Relaxed structures from a DFT study of interstitial H in amorphous In-Ga-Zn oxide (In:Ga:Zn = 1:3:2)

They can include metastable forms and reference structures, such as a clean host or a free molecule. Learned potentials proposed many of the starting structures, and made any amorphous part.

A periodic cell (Ga36HIn12O96Zn24, charge +1), relaxed in HSE06:
169
Lattice="12.9185 0 0 0 12.9185 0 0 0 12.9185" pbc="T T T"
O 2.474 2.268 0.007
O 10.746 11.833 0.235
Ga 10.321 4.839 0.272
Zn 4.778 8.888 0.321
O 2.118 5.181 0.355
Zn 6.409 1.267 0.744
O 6.635 3.118 0.655
Zn 7.409 6.379 0.74
O 4.66 10.89 0.686
O 7.125 12.309 0.664
Ga 11.048 1.759 0.88
O 1.357 7.916 0.905
O 11.36 3.577 1.178
O 11.527 8.11 1.21
O 0.605 10.817 1.163
O 8.734 9.832 1.304
In 2.659 11.325 1.264
O 12.547 0.807 1.446
O 5.49 5.617 1.421
O 9.159 5.658 1.382
Ga 12.126 11.95 1.43
In 9.021 12.063 1.385
Zn 1.433 1.629 1.593
O 9.695 1.126 1.937
Ga 5.789 11.86 1.926
Ga 5.631 3.922 2.012
Ga 0.045 7.348 2.062
O 2.535 0.187 2.29
O 4.612 8.44 2.286
Zn 10.409 9.26 2.252
In 2.277 4.792 2.394
O 7.209 7.391 2.376
O 5.965 0.716 2.629
O 1.001 3.192 2.652
O 3.968 3.405 2.71
O 0.127 5.669 2.728
H 5.036 9.234 2.705
Ga 12.269 3.98 2.774
Ga 5.365 6.791 2.827
Zn 7.56 9.206 2.841
O 11.454 10.87 2.898
Zn 8.923 6.484 3.126
O 2.512 10.25 3.11
O 6.065 10.515 3.079
Zn 2.744 8.262 3.303
O 3.281 6.312 3.368
Zn 0.537 10.317 3.43
O 8.682 11.596 3.411
O 6.689 3.661 3.511
O 0.561 8.337 3.537
O 9.724 8.202 3.715
Zn 9.992 1.785 3.818
Ga 6.694 1.818 3.947
O 11.026 3.532 4.056
Ga 2.378 12.83 4.085
Ga 10.296 11.59 4.228
Ga 3.745 2.697 4.415
O 5.898 6.353 4.523
O 11.074 0.25 4.596
Zn 7.116 11.185 4.579
O 0.813 11.953 4.623
O 8.291 1.612 4.74
O 8.799 5.361 4.737
O 2.325 1.576 4.819
O 3.878 12.14 4.863
Ga 7.008 4.907 4.959
O 7.396 9.203 5
Zn 3.371 10.384 5.046
Zn 0.027 7.323 5.062
O 3.801 8.561 5.088
O 5.304 1.945 5.196
Zn 3.308 5.754 5.332
Ga 9.181 8.84 5.339
Ga 10.443 4.731 5.398
Ga 12.566 0.025 5.643
O 3.113 3.896 5.63
O 10.027 10.484 5.666
O 11.693 6.043 5.828
In 5.751 8.083 5.897
O 1.54 6.557 6.112
O 6.715 12.268 6.062
Zn 4.79 0.18 6.207
O 12.682 8.859 6.352
Zn 8.042 0.822 6.485
O 12.741 1.572 6.524
O 6.309 4.305 6.512
In 1.849 2.451 6.717
O 4.247 6.652 6.824
O 9.506 7.922 6.864
In 2.707 8.027 6.942
O 2.349 10.164 6.887
O 10.351 3.867 7.024
Ga 5.472 2.782 7.131
O 9.768 0.326 7.181
Zn 0.257 5.47 7.16
O 6.933 6.971 7.193
O 3.892 1.644 7.331
O 5.446 9.702 7.325
Ga 0.559 10.193 7.309
O 12.48 11.78 7.282
Ga 6.418 11.246 7.591
In 10.152 11.283 7.619
In 10.864 1.988 7.655
In 11.423 7.886 7.665
O 6.853 1.694 7.814
O 0.817 3.829 7.85
In 5.546 5.746 8.117
O 4.863 12.224 8.141
Ga 8.305 7.518 8.205
O 8.086 11.052 8.311
O 4.922 3.847 8.638
Zn 10.537 5.02 8.611
O 1.646 1.392 8.707
O 12.178 6.311 8.693
O 10.725 9.57 8.651
In 3.881 10.374 8.661
Zn 0.202 0.068 8.783
Ga 3.398 0.614 8.834
O 3.02 8.472 8.966
O 9.108 6.139 9.139
O 0.384 9.48 9.069
O 12.008 1.572 9.367
O 9.31 2.22 9.395
Ga 0.41 2.925 9.408
O 2.593 11.883 9.421
Ga 7.583 1.655 9.5
O 7.78 8.396 9.739
O 5.467 6.851 9.917
O 11.537 4.009 9.963
O 10.307 11.678 10.002
Ga 1.602 8.496 10.103
Ga 11.746 10.194 10.053
Ga 8.488 11.507 10.051
O 7.348 0.026 10.349
Ga 4.89 3.127 10.288
O 3.912 1.553 10.361
Ga 6.07 8.537 10.402
O 5.245 10.212 10.373
O 12.809 11.794 10.502
Zn 12.722 5.549 10.622
O 6.699 2.836 10.683
Ga 10.421 2.775 10.731
O 1.117 3.923 10.775
Zn 8.312 6.671 10.783
Ga 1.665 11.461 10.944
O 1.202 6.959 11.006
Zn 11.217 12.698 11.387
O 4.154 4.261 11.497
O 1.862 9.729 11.485
Zn 5.037 6.029 11.65
O 11.84 9.105 11.551
O 7.904 10.698 11.558
In 6.019 11.739 11.679
O 7.069 5.589 11.904
O 10.943 1.553 11.988
O 9.317 3.777 11.989
Ga 2.41 3.86 12.028
Ga 3.411 0.967 12.082
Ga 7.469 3.803 12.064
O 11.436 5.948 12.187
O 9.186 7.772 12.176
O 6.471 8.463 12.327
O 2.343 12.418 12.324
O 3.901 7.434 12.357
Ga 10.985 7.704 12.389
O 5.076 0.466 12.526
Ga 2.204 6.889 12.571
Ga 8.152 9.221 12.572
Zn 0.414 9.36 12.819

A periodic cell (Ga36HIn12O96Zn24, charge +1), relaxed in r2SCAN:
169
Lattice="12.9185 0 0 0 12.9185 0 0 0 12.9185" pbc="T T T"
O 2.477 2.278 0.074
Ga 10.44 4.793 0.277
O 10.742 11.785 0.252
O 2.106 5.182 0.399
Zn 4.826 8.824 0.457
Zn 7.932 6.615 0.65
Zn 6.55 1.289 0.69
O 6.649 3.146 0.68
H 5.754 5.631 0.725
O 4.733 10.909 0.663
O 7.146 12.341 0.697
Ga 11.079 1.721 0.918
O 1.322 7.906 0.909
O 11.456 3.529 1.177
O 11.487 8.127 1.245
O 0.609 10.78 1.168
In 2.673 11.309 1.18
O 8.583 9.788 1.402
In 9.036 12.051 1.417
O 12.571 0.753 1.471
O 5.207 5.429 1.503
O 9.395 5.652 1.472
Ga 12.125 11.893 1.464
Zn 1.456 1.584 1.681
Ga 5.747 11.988 1.925
O 9.697 1.141 1.968
Ga 5.589 3.705 2.097
Ga 0.014 7.35 2.088
O 2.564 0.13 2.324
O 7.237 7.242 2.315
O 4.694 8.358 2.311
Zn 10.298 9.222 2.303
In 2.26 4.765 2.445
O 5.963 0.846 2.603
O 1.001 3.147 2.732
O 0.12 5.657 2.748
O 3.919 3.295 2.758
Ga 12.273 3.96 2.82
Zn 7.118 9.125 2.767
Ga 5.337 6.764 2.867
O 11.433 10.811 2.909
O 2.602 10.212 2.972
Zn 8.973 6.449 3.206
Zn 2.837 8.219 3.226
O 5.994 10.72 3.2
O 3.294 6.248 3.441
Zn 0.619 10.27 3.45
O 8.719 11.692 3.442
O 6.704 3.629 3.549
O 0.631 8.319 3.543
O 9.893 8.076 3.79
Zn 9.997 1.761 3.858
Ga 6.713 1.786 4.022
O 11.028 3.514 4.097
Ga 2.405 12.681 4.129
Zn 4.231 10.32 4.161
Ga 10.339 11.577 4.246
Ga 3.698 2.588 4.462
O 5.958 6.322 4.52
O 11.108 0.247 4.607
Zn 7.273 11.2 4.623
O 0.793 11.875 4.62
O 8.311 1.619 4.817
O 8.814 5.327 4.792
O 3.949 12.056 4.833
O 2.313 1.44 4.886
O 7.402 9.16 4.872
Ga 7.028 4.877 4.989
O 3.919 8.643 5.021
Zn 0.027 7.344 5.068
O 5.295 1.896 5.246
Ga 9.187 8.798 5.302
Ga 10.472 4.73 5.443
Zn 3.247 5.707 5.392
O 3.063 3.839 5.638
O 9.957 10.48 5.672
Ga 12.592 12.912 5.661
O 11.718 6.054 5.864
In 5.784 8.07 5.896
O 1.549 6.602 6.136
O 6.739 12.245 6.094
Zn 4.752 0.097 6.23
O 12.658 8.901 6.331
O 6.282 4.271 6.523
Zn 8.03 0.802 6.553
O 12.74 1.542 6.559
In 1.817 2.421 6.756
O 4.243 6.673 6.79
In 2.757 8.16 6.822
O 9.501 7.923 6.866
O 2.338 10.22 6.993
Ga 5.439 2.741 7.147
O 10.353 3.886 7.076
O 9.769 0.32 7.198
Zn 0.291 5.5 7.198
O 6.976 6.939 7.173
Ga 0.562 10.193 7.34
O 12.457 11.775 7.318
O 3.859 1.616 7.356
O 5.524 9.643 7.399
Ga 6.424 11.232 7.632
In 10.15 11.268 7.639
In 10.856 1.988 7.673
In 11.438 7.888 7.66
O 6.832 1.692 7.859
O 0.789 3.834 7.878
In 5.549 5.725 8.061
O 4.87 12.225 8.14
Ga 8.315 7.535 8.218
O 8.09 11.09 8.363
O 4.873 3.846 8.643
In 3.848 10.38 8.613
Zn 10.524 5.035 8.669
O 12.166 6.307 8.725
O 10.687 9.543 8.684
Zn 0.176 0.069 8.814
O 1.62 1.405 8.781
Ga 3.383 0.618 8.876
O 3.069 8.426 8.957
O 0.355 9.433 9.094
O 9.062 6.13 9.19
O 11.98 1.574 9.418
O 9.3 2.24 9.412
Ga 0.396 2.931 9.448
O 2.591 11.9 9.441
Ga 7.569 1.693 9.541
O 7.809 8.443 9.754
O 5.605 6.853 9.881
O 11.54 4.019 10.009
O 10.313 11.699 10.012
Ga 1.645 8.481 10.083
Ga 11.731 10.173 10.068
Ga 8.49 11.586 10.088
Ga 4.885 3.148 10.305
O 5.242 10.267 10.336
O 7.332 0.085 10.426
O 3.939 1.558 10.397
Ga 6.072 8.614 10.365
O 12.801 11.777 10.522
Zn 12.742 5.575 10.618
Ga 10.437 2.749 10.746
O 6.707 2.926 10.706
O 1.12 3.935 10.806
Zn 8.152 6.683 10.765
Ga 1.662 11.453 10.947
O 1.228 6.952 11.008
Zn 11.225 12.679 11.42
O 4.144 4.286 11.519
Zn 4.92 6.077 11.475
O 1.86 9.72 11.494
O 11.78 9.105 11.584
O 7.93 10.762 11.601
In 5.976 11.727 11.729
O 10.912 1.527 12.024
O 9.332 3.811 12.011
Ga 3.426 0.996 12.125
Ga 2.393 3.862 12.075
Ga 7.487 3.866 12.104
O 7.008 5.655 12.101
O 11.474 5.964 12.186
O 9.114 7.741 12.269
O 6.446 8.532 12.288
O 2.35 12.439 12.31
O 3.904 7.429 12.362
Ga 10.961 7.695 12.429
O 5.085 0.501 12.611
Ga 2.197 6.887 12.596
Ga 8.114 9.282 12.594
Zn 0.391 9.343 12.811

A periodic cell (Ga36HIn12O96Zn24, charge +1), relaxed in HSE06:
169
Lattice="12.9185 0 0 0 12.9185 0 0 0 12.9185" pbc="T T T"
O 2.489 2.27 0.055
Ga 10.434 4.793 0.283
O 10.741 11.803 0.267
O 2.121 5.175 0.395
Zn 4.816 8.818 0.455
Zn 7.939 6.619 0.65
Zn 6.509 1.276 0.697
O 6.632 3.135 0.687
H 5.761 5.631 0.727
O 4.723 10.92 0.68
O 7.152 12.331 0.696
Ga 11.083 1.72 0.912
O 1.299 7.892 0.89
O 11.444 3.528 1.181
O 11.48 8.115 1.248
O 0.615 10.794 1.153
In 2.672 11.327 1.194
O 8.6 9.796 1.387
In 9.036 12.063 1.42
O 12.571 0.755 1.463
O 5.231 5.438 1.515
O 9.393 5.655 1.474
Ga 12.131 11.898 1.465
Zn 1.458 1.589 1.669
Ga 5.769 11.956 1.927
O 9.709 1.133 1.963
Ga 5.586 3.715 2.105
Ga 0.012 7.346 2.086
O 2.551 0.132 2.334
O 7.238 7.263 2.308
O 4.658 8.336 2.299
Zn 10.312 9.228 2.303
In 2.256 4.768 2.437
O 5.968 0.815 2.606
O 1.005 3.156 2.719
O 0.115 5.65 2.723
O 3.922 3.301 2.767
Ga 12.274 3.957 2.816
Zn 7.199 9.138 2.792
Ga 5.363 6.783 2.862
O 11.448 10.816 2.909
O 2.598 10.208 2.963
Zn 8.975 6.447 3.211
Zn 2.84 8.205 3.237
O 6.01 10.698 3.205
O 8.737 11.66 3.433
O 3.27 6.229 3.454
O 0.623 8.31 3.542
Zn 0.632 10.267 3.454
O 6.7 3.624 3.552
O 9.856 8.098 3.79
Zn 9.996 1.752 3.857
Ga 6.703 1.783 4.015
O 11.033 3.505 4.09
Zn 4.225 10.318 4.149
Ga 2.404 12.691 4.137
Ga 10.35 11.566 4.247
Ga 3.696 2.601 4.471
O 5.976 6.335 4.512
O 11.106 0.233 4.622
Zn 7.282 11.204 4.628
O 0.796 11.883 4.622
O 8.301 1.594 4.799
O 8.818 5.31 4.787
O 3.937 12.049 4.838
O 2.322 1.445 4.898
O 7.411 9.165 4.9
Ga 7.028 4.878 4.986
O 3.929 8.646 5.034
Zn 0.033 7.353 5.089
O 5.293 1.902 5.24
Ga 9.193 8.802 5.325
Ga 10.478 4.713 5.438
Zn 3.224 5.709 5.405
O 3.046 3.839 5.644
O 9.958 10.486 5.681
Ga 12.594 12.91 5.666
O 11.731 6.024 5.837
In 5.786 8.073 5.899
O 6.743 12.243 6.1
Zn 4.756 0.102 6.221
O 1.55 6.628 6.17
O 12.63 8.903 6.341
O 6.277 4.276 6.514
Zn 8.035 0.808 6.552
O 12.744 1.538 6.56
In 1.818 2.422 6.758
O 4.249 6.673 6.792
In 2.78 8.162 6.837
O 9.51 7.923 6.884
O 2.327 10.2 7.01
O 10.358 3.869 7.07
O 9.775 0.329 7.213
Ga 5.45 2.746 7.152
Zn 0.273 5.497 7.196
O 6.968 6.947 7.173
Ga 0.554 10.183 7.345
O 12.466 11.773 7.316
O 3.874 1.625 7.356
O 5.52 9.649 7.402
Ga 6.422 11.232 7.632
In 10.144 11.28 7.639
In 10.868 1.986 7.678
In 11.436 7.912 7.689
O 6.845 1.706 7.863
O 0.796 3.833 7.876
In 5.551 5.731 8.056
O 4.865 12.222 8.133
Ga 8.31 7.52 8.22
O 8.09 11.104 8.362
O 4.902 3.857 8.645
In 3.849 10.386 8.614
Zn 10.501 5.026 8.665
O 12.133 6.309 8.713
O 10.695 9.573 8.681
Zn 0.185 0.073 8.806
O 1.632 1.404 8.762
Ga 3.391 0.621 8.866
O 3.071 8.441 8.961
O 0.343 9.415 9.092
O 9.029 6.109 9.19
O 11.995 1.581 9.403
O 9.303 2.24 9.425
Ga 0.402 2.932 9.44
O 2.603 11.904 9.446
Ga 7.573 1.698 9.547
O 7.807 8.438 9.747
O 5.619 6.855 9.877
O 11.529 4.018 10.007
O 10.312 11.697 10.028
Ga 1.644 8.478 10.079
Ga 11.733 10.181 10.075
Ga 8.492 11.591 10.086
Ga 4.887 3.151 10.3
O 5.247 10.271 10.334
O 7.339 0.087 10.421
O 3.933 1.568 10.385
Ga 6.077 8.62 10.363
O 12.807 11.776 10.517
Zn 12.728 5.571 10.618
O 6.703 2.922 10.716
Ga 10.428 2.762 10.756
O 1.11 3.924 10.809
Zn 8.134 6.684 10.767
Ga 1.667 11.454 10.944
O 1.229 6.946 10.997
Zn 11.225 12.683 11.424
O 4.131 4.291 11.496
Zn 4.909 6.085 11.462
O 1.847 9.721 11.477
O 11.771 9.107 11.587
O 7.915 10.756 11.584
In 5.984 11.726 11.717
O 10.923 1.537 12.019
O 9.322 3.805 12.027
Ga 3.429 0.988 12.105
Ga 2.393 3.857 12.067
Ga 7.477 3.859 12.118
O 7.003 5.646 12.115
O 11.45 5.967 12.183
O 9.107 7.75 12.268
O 6.441 8.541 12.284
O 2.362 12.431 12.308
O 3.887 7.429 12.35
Ga 10.952 7.699 12.434
O 5.092 0.49 12.566
Ga 2.188 6.879 12.589
Ga 8.108 9.288 12.59
Zn 0.396 9.347 12.806

A periodic cell (Ga36HIn12O96Zn24, charge -1), relaxed in r2SCAN:
169
Lattice="12.9185 0 0 0 12.9185 0 0 0 12.9185" pbc="T T T"
O 2.428 2.268 0.05
Ga 10.4 4.819 0.287
O 10.739 11.882 0.265
O 2.103 5.191 0.376
Zn 4.936 8.817 0.482
Zn 6.494 1.289 0.696
O 6.669 3.123 0.675
Zn 7.732 6.52 0.655
O 4.72 10.91 0.678
O 7.132 12.36 0.689
Ga 11.069 1.714 0.897
O 1.341 7.892 0.92
O 0.588 10.78 1.144
O 11.438 3.525 1.158
O 11.481 8.169 1.198
In 2.66 11.293 1.163
O 5.345 5.554 1.38
O 8.546 9.824 1.433
In 9.011 12.036 1.426
O 12.567 0.771 1.497
O 9.273 5.524 1.499
Ga 12.12 11.911 1.471
Zn 1.447 1.597 1.678
Ga 5.75 11.989 1.924
O 9.686 1.147 1.954
Ga 5.605 3.899 2.014
Ga 12.903 7.359 2.062
O 2.543 0.118 2.304
Zn 10.253 9.216 2.268
In 2.262 4.78 2.415
O 7.329 7.288 2.368
O 4.786 8.385 2.35
O 5.931 0.834 2.608
O 0.992 3.169 2.714
O 3.939 3.345 2.714
O 0.063 5.671 2.729
Zn 7.092 9.168 2.718
Ga 12.252 3.968 2.789
Ga 5.471 6.748 2.758
O 2.591 10.178 2.947
O 11.402 10.831 2.895
Zn 9.001 6.45 3.179
Zn 2.894 8.206 3.183
O 5.966 10.749 3.225
O 3.183 6.278 3.447
Zn 0.612 10.263 3.444
O 6.673 3.676 3.522
O 0.539 8.338 3.53
O 8.692 11.761 3.471
Zn 9.974 1.774 3.83
O 9.942 8.073 3.795
Ga 6.689 1.843 3.968
O 11.018 3.522 4.086
Ga 2.394 12.711 4.115
Zn 4.208 10.331 4.165
Ga 10.32 11.59 4.243
Ga 3.715 2.638 4.413
O 5.913 6.332 4.496
O 11.091 0.262 4.606
Zn 7.26 11.198 4.633
O 0.781 11.891 4.588
O 2.323 1.481 4.84
O 8.285 1.665 4.786
O 8.795 5.349 4.803
O 7.395 9.172 4.874
O 3.906 12.059 4.856
Ga 6.997 4.9 4.982
Zn 12.903 7.344 5.047
O 3.891 8.656 5.017
O 5.289 1.927 5.221
Ga 9.179 8.804 5.276
Ga 10.449 4.733 5.43
Zn 3.245 5.729 5.36
O 3.076 3.855 5.629
Ga 12.578 12.909 5.649
O 9.948 10.489 5.669
O 11.684 6.063 5.884
In 5.76 8.056 5.867
O 1.517 6.607 6.11
O 6.715 12.264 6.093
Zn 4.756 0.127 6.211
O 12.631 8.891 6.338
Zn 8.011 0.828 6.51
O 12.747 1.546 6.53
O 6.252 4.323 6.529
In 1.831 2.424 6.729
O 4.208 6.681 6.789
In 2.719 8.172 6.789
O 9.459 7.949 6.856
O 2.314 10.236 6.976
Ga 5.428 2.789 7.131
O 10.361 3.866 7.055
O 9.741 0.317 7.179
Zn 0.308 5.516 7.203
O 6.91 6.954 7.211
O 3.868 1.618 7.339
O 5.481 9.665 7.342
Ga 0.541 10.188 7.337
O 12.44 11.779 7.302
In 11.395 7.861 7.647
Ga 6.398 11.231 7.618
In 10.852 1.969 7.657
In 10.114 11.263 7.654
O 6.832 1.729 7.82
O 0.793 3.831 7.853
In 5.463 5.794 8.161
Ga 8.28 7.541 8.213
O 4.848 12.217 8.158
O 8.06 11.072 8.353
O 4.842 3.858 8.643
Zn 10.566 5.026 8.634
In 3.835 10.344 8.625
O 1.626 1.396 8.746
O 12.196 6.318 8.728
O 10.677 9.531 8.68
Zn 0.19 0.052 8.803
Ga 3.39 0.604 8.858
O 3.007 8.406 8.913
O 9.125 6.149 9.119
O 0.356 9.459 9.084
O 11.993 1.561 9.385
O 9.311 2.244 9.394
Ga 0.397 2.931 9.425
O 2.561 11.893 9.425
Ga 7.57 1.699 9.505
O 7.777 8.382 9.776
O 11.559 4.014 9.989
O 5.497 6.815 10.013
O 10.255 11.687 10.006
Ga 1.61 8.46 10.077
Ga 11.714 10.126 10.082
Ga 8.421 11.573 10.101
Ga 4.883 3.16 10.308
O 7.3 0.109 10.38
O 3.92 1.562 10.379
O 5.14 10.169 10.373
Ga 6.065 8.542 10.495
O 12.765 11.751 10.52
Ga 10.437 2.764 10.74
O 6.703 2.906 10.677
Zn 12.746 5.575 10.665
Zn 8.243 6.609 10.744
O 1.127 3.92 10.787
Ga 1.637 11.427 10.931
O 1.293 6.907 10.995
O 11.973 8.895 11.449
Zn 11.184 12.671 11.394
O 1.868 9.705 11.484
O 7.686 10.723 11.507
O 4.156 4.255 11.557
In 5.874 11.7 11.72
Zn 5.085 6.016 11.827
O 10.963 1.536 11.994
O 9.35 3.784 11.995
O 7.066 5.578 11.971
Ga 3.388 0.999 12.101
Ga 7.498 3.815 12.096
Ga 2.402 3.868 12.061
H 9.882 9.724 12.097
O 11.506 5.958 12.234
O 9.082 7.451 12.323
O 2.331 12.424 12.288
O 3.946 7.475 12.396
Ga 10.903 7.71 12.387
O 6.583 8.492 12.367
Ga 8.38 9.293 12.484
O 5.039 0.493 12.599
Ga 2.251 6.906 12.59
Zn 0.398 9.308 12.814

A periodic cell (Ga36HIn12O96Zn24, charge -1), relaxed in HSE06:
169
Lattice="12.9185 0 0 0 12.9185 0 0 0 12.9185" pbc="T T T"
O 2.444 2.26 0.033
Ga 10.398 4.814 0.287
O 10.74 11.896 0.274
O 2.118 5.181 0.373
Zn 4.931 8.802 0.478
Zn 7.755 6.519 0.646
Zn 6.458 1.283 0.701
O 6.647 3.12 0.68
O 4.715 10.919 0.693
O 7.138 12.357 0.698
Ga 11.069 1.705 0.887
O 1.325 7.874 0.907
O 0.596 10.789 1.135
O 11.424 3.516 1.156
O 11.477 8.154 1.197
In 2.662 11.304 1.176
O 5.365 5.558 1.415
O 8.572 9.837 1.42
In 9.014 12.043 1.425
O 12.568 0.768 1.478
O 9.284 5.533 1.497
Ga 12.126 11.911 1.469
Zn 1.447 1.598 1.661
Ga 5.768 11.969 1.927
O 9.698 1.135 1.951
Ga 5.599 3.902 2.03
Ga 12.901 7.354 2.064
O 2.53 0.116 2.313
O 4.774 8.36 2.342
Zn 10.277 9.222 2.269
In 2.25 4.78 2.408
O 7.361 7.317 2.352
O 5.928 0.815 2.611
O 0.99 3.171 2.698
O 3.935 3.357 2.733
O 0.045 5.658 2.697
Zn 7.17 9.195 2.741
Ga 12.249 3.959 2.78
Ga 5.546 6.773 2.751
O 2.595 10.161 2.936
O 11.412 10.841 2.894
Zn 9.016 6.45 3.185
Zn 2.923 8.186 3.193
O 5.979 10.737 3.23
Zn 0.628 10.256 3.443
O 6.671 3.669 3.529
O 3.095 6.261 3.488
O 0.501 8.335 3.531
O 8.707 11.732 3.462
Zn 9.973 1.762 3.83
O 9.92 8.094 3.8
Ga 6.677 1.838 3.966
O 11.023 3.51 4.078
Ga 2.39 12.724 4.123
Zn 4.203 10.335 4.156
Ga 10.329 11.581 4.243
Ga 3.707 2.651 4.429
O 5.95 6.351 4.488
O 11.091 0.248 4.62
Zn 7.269 11.206 4.64
O 0.784 11.897 4.589
O 8.273 1.637 4.771
O 8.805 5.329 4.796
O 2.326 1.486 4.853
O 7.405 9.178 4.894
O 3.894 12.057 4.858
Ga 7.003 4.9 4.981
O 3.906 8.663 5.031
Zn 12.907 7.356 5.071
O 5.283 1.931 5.217
Ga 9.187 8.81 5.296
Ga 10.458 4.714 5.426
Zn 3.188 5.725 5.387
O 3.059 3.848 5.651
O 9.946 10.499 5.679
Ga 12.58 12.903 5.655
O 11.694 6.035 5.866
In 5.763 8.059 5.867
O 6.715 12.263 6.101
Zn 4.757 0.13 6.204
O 1.506 6.642 6.167
O 12.598 8.9 6.347
Zn 8.015 0.834 6.513
O 12.75 1.538 6.534
O 6.249 4.324 6.518
In 1.828 2.421 6.738
O 4.211 6.679 6.785
In 2.746 8.177 6.807
O 9.468 7.946 6.871
O 10.366 3.847 7.049
O 2.304 10.219 6.992
Ga 5.436 2.793 7.135
O 9.747 0.325 7.192
Zn 0.28 5.511 7.21
O 6.901 6.96 7.205
O 3.88 1.625 7.341
O 5.479 9.669 7.349
Ga 0.533 10.177 7.343
O 12.451 11.776 7.301
Ga 6.395 11.231 7.621
In 10.864 1.966 7.663
In 11.394 7.883 7.67
In 10.108 11.274 7.657
O 6.841 1.743 7.825
O 0.794 3.828 7.856
In 5.463 5.798 8.149
Ga 8.275 7.522 8.209
O 4.841 12.215 8.151
O 8.059 11.089 8.353
O 4.867 3.869 8.642
Zn 10.537 5.013 8.633
In 3.837 10.352 8.628
O 1.637 1.394 8.732
O 12.152 6.319 8.723
O 10.687 9.558 8.676
Zn 0.199 0.054 8.797
Ga 3.397 0.605 8.851
O 3.015 8.423 8.922
O 9.078 6.116 9.114
O 0.349 9.439 9.083
O 12.005 1.564 9.373
O 9.311 2.249 9.401
Ga 0.393 2.934 9.422
O 2.572 11.895 9.433
Ga 7.573 1.706 9.51
O 7.78 8.383 9.759
O 11.546 4.008 9.988
O 5.512 6.83 9.989
O 10.255 11.69 10.009
Ga 1.614 8.459 10.076
Ga 11.717 10.131 10.087
Ga 8.424 11.584 10.099
Ga 4.883 3.16 10.299
O 7.308 0.115 10.376
O 3.916 1.568 10.369
O 5.152 10.182 10.367
Ga 6.076 8.558 10.481
O 12.772 11.749 10.516
Ga 10.422 2.774 10.749
O 6.697 2.904 10.685
Zn 12.733 5.572 10.666
Zn 8.228 6.617 10.744
O 1.115 3.91 10.793
Ga 1.641 11.427 10.931
O 1.292 6.905 10.988
Zn 11.184 12.671 11.395
O 4.143 4.261 11.528
O 11.962 8.906 11.458
O 1.861 9.705 11.473
O 7.687 10.733 11.5
In 5.883 11.691 11.723
Zn 5.076 6.025 11.78
O 10.956 1.54 11.987
O 9.333 3.781 12.008
O 7.056 5.576 11.974
Ga 3.394 0.988 12.083
Ga 7.48 3.814 12.107
Ga 2.401 3.861 12.053
H 9.884 9.735 12.078
O 11.483 5.957 12.224
O 9.08 7.464 12.312
O 2.342 12.415 12.288
O 3.935 7.465 12.388
Ga 10.899 7.712 12.39
O 6.58 8.511 12.352
Ga 8.381 9.304 12.477
O 5.047 0.48 12.561
Ga 2.244 6.895 12.586
Zn 0.405 9.305 12.813
